Relaxed crystal structures

La3SbN2 (Pmmn), relaxed in r2SCANh:
{"group": "Pmmn", "origin": 2, "cell": {"a": 4.386, "b": 12.598, "c": 5.335}, "sites": [["La", "2a", 0.25, 0.25, 0.225], ["La", "4e", 0.25, 0.0259, 0.7506], ["Sb", "2b", 0.25, 0.75, 0.3078], ["N", "4e", 0.25, 0.0588, 0.1833]]}

Th3PN3 (R-3), relaxed in r2SCAN:
{"group": "R-3", "cell": {"a": 6.986, "c": 21.035}, "sites": [["Th", "18f", 0.0036, 0.3545, 0.4028], ["P", "6c", 0, 0, 0.1668], ["N", "18f", 0.0087, 0.3213, 0.6231]]}

Th3PN3 (R3m), relaxed in r2SCAN:
{"group": "R3m", "cell": {"a": 3.979, "c": 29.386}, "sites": [["Th", "3a", 0, 0, 0], ["Th", "3a", 0, 0, 0.2028], ["Th", "3a", 0, 0, 0.7682], ["P", "3a", 0, 0, 0.6047], ["N", "3a", 0, 0, 0.3662], ["N", "3a", 0, 0, 0.1159], ["N", "3a", 0, 0, 0.8471]]}

CsPN2 (C2/c), relaxed in r2SCAN:
{"group": "C2/c", "cell": {"a": 6.617, "b": 11.176, "c": 4.541, "beta": 109.17}, "sites": [["Cs", "4e", 0, 0.1555, 0.25], ["P", "4e", 0, 0.5011, 0.25], ["N", "8f", 0.1391, 0.4239, 0.0682]]}

CsPN2 (Cmce), relaxed in r2SCAN:
{"group": "Cmce", "cell": {"a": 5.298, "b": 14.734, "c": 7.459}, "sites": [["Cs", "8f", 0, 0.3349, 0.0586], ["P", "8f", 0, 0.0321, 0.1416], ["N", "8f", 0, 0.0748, 0.9323], ["N", "8e", 0.25, 0.0643, 0.25]]}

La3SbN2 (C2/m), relaxed in r2SCAN:
{"group": "C2/m", "cell": {"a": 17.032, "b": 3.669, "c": 9.342, "beta": 83.89}, "sites": [["La", "4i", 0.6539, 0, 0.5339], ["La", "4i", 0.7883, 0, 0.8227], ["La", "4i", 0.8948, 0, 0.1047], ["Sb", "4i", 0.9734, 0, 0.6802], ["N", "4i", 0.2249, 0, 0.6634], ["N", "4i", 0.3295, 0, 0.017]]}
